Relaxed structures from a DFT study of atomic P adsorbed on Al/Ir-terminated IrAl(110)

They can include metastable forms and reference structures, such as a clean host or a free molecule. Learned potentials proposed many of the starting structures, and made any amorphous part.

A slab (Al32Ir32P), relaxed in rev-vdW-DF2 with the first 32 atoms held:
65
Lattice="10.4141 0 0 -3.4714 9.8185 0 0 0 22.5" pbc="T T F"
Ir 0.868 1.227 6
Al 3.471 1.227 6
Ir 6.075 1.227 6
Al 8.678 1.227 6
Al 0 3.682 6
Ir 2.603 3.682 6
Al 5.207 3.682 6
Ir 7.81 3.682 6
Ir -0.868 6.136 6
Al 1.736 6.136 6
Ir 4.339 6.136 6
Al 6.943 6.136 6
Al -1.736 8.591 6
Ir 0.868 8.591 6
Al 3.471 8.591 6
Ir 6.075 8.591 6
Al 0 0 8.126
Ir 2.603 0 8.126
Al 5.207 0 8.126
Ir 7.81 0 8.126
Ir -0.868 2.455 8.126
Al 1.736 2.455 8.126
Ir 4.339 2.455 8.126
Al 6.943 2.455 8.126
Al -1.736 4.909 8.126
Ir 0.868 4.909 8.126
Al 3.471 4.909 8.126
Ir 6.075 4.909 8.126
Ir -2.603 7.364 8.126
Al 0 7.364 8.126
Ir 2.603 7.364 8.126
Al 5.207 7.364 8.126
Ir 0.864 1.232 10.199
Ir 6.106 1.214 10.22
Ir 2.598 3.685 10.199
Ir 7.816 3.679 10.199
Ir -0.864 6.133 10.199
Ir 4.308 6.151 10.22
Ir 0.891 8.567 10.22
Ir 6.051 8.616 10.22
Al 3.47 1.229 10.272
Al 8.691 1.245 10.259
Al 0 3.682 10.28
Al 5.207 3.683 10.26
Al 1.723 6.12 10.258
Al 6.945 6.136 10.273
Al -1.736 8.591 10.26
Al 3.471 8.592 10.304
Ir 9.532 2.435 12.283
Ir 4.341 2.479 12.269
Ir 0.882 4.93 12.283
Ir 6.072 4.885 12.27
Ir -2.581 7.375 12.27
Ir -0.889 9.809 12.269
Ir 2.626 7.394 12.415
Ir 4.319 9.788 12.415
Al 5.113 0.068 12.461
Al 1.739 2.453 12.503
Al 6.934 2.455 12.541
Al 3.479 4.908 12.54
Al 8.674 4.913 12.502
Al 5.304 7.296 12.46
Al -0.003 7.373 12.541
Al -3.467 9.813 12.54
P 3.482 8.585 14.172

A slab (Al32Ir32P), relaxed in rev-vdW-DF2 with the first 32 atoms held:
65
Lattice="10.4141 0 0 -3.4714 9.8185 0 0 0 22.5" pbc="T T F"
Ir 0.868 1.227 6
Al 3.471 1.227 6
Ir 6.075 1.227 6
Al 8.678 1.227 6
Al 0 3.682 6
Ir 2.603 3.682 6
Al 5.207 3.682 6
Ir 7.81 3.682 6
Ir -0.868 6.136 6
Al 1.736 6.136 6
Ir 4.339 6.136 6
Al 6.943 6.136 6
Al -1.736 8.591 6
Ir 0.868 8.591 6
Al 3.471 8.591 6
Ir 6.075 8.591 6
Al 0 0 8.126
Ir 2.603 0 8.126
Al 5.207 0 8.126
Ir 7.81 0 8.126
Ir -0.868 2.455 8.126
Al 1.736 2.455 8.126
Ir 4.339 2.455 8.126
Al 6.943 2.455 8.126
Al -1.736 4.909 8.126
Ir 0.868 4.909 8.126
Al 3.471 4.909 8.126
Ir 6.075 4.909 8.126
Ir -2.603 7.364 8.126
Al 0 7.364 8.126
Ir 2.603 7.364 8.126
Al 5.207 7.364 8.126
Ir 0.868 1.227 10.203
Ir 6.075 1.227 10.2
Ir 2.613 3.695 10.192
Ir 7.851 3.653 10.226
Ir -0.868 6.137 10.2
Ir 4.339 6.137 10.204
Ir 0.828 8.62 10.226
Ir 6.066 8.578 10.192
Al 3.466 1.239 10.299
Al 8.683 1.216 10.299
Al 0.013 3.681 10.299
Al 5.23 3.691 10.255
Al 6.941 6.112 10.255
Al 1.737 6.161 10.255
Al -1.748 8.592 10.299
Al 3.449 8.582 10.255
Ir 2.519 0.059 12.337
Ir -0.784 2.395 12.337
Ir 4.413 2.501 12.266
Ir 6.104 4.889 12.277
Ir 0.887 4.995 12.266
Ir 7.792 7.278 12.266
Ir 2.574 7.384 12.277
Ir 4.265 9.772 12.266
Al 5.145 0.009 12.513
Al 7.005 2.446 12.513
Al 1.905 2.694 12.473
Al -1.707 4.854 12.513
Al -0.029 7.419 12.513
Al 6.773 9.579 12.473
Al 3.517 4.974 12.552
Al 5.161 7.299 12.552
P 0.868 1.227 13.949
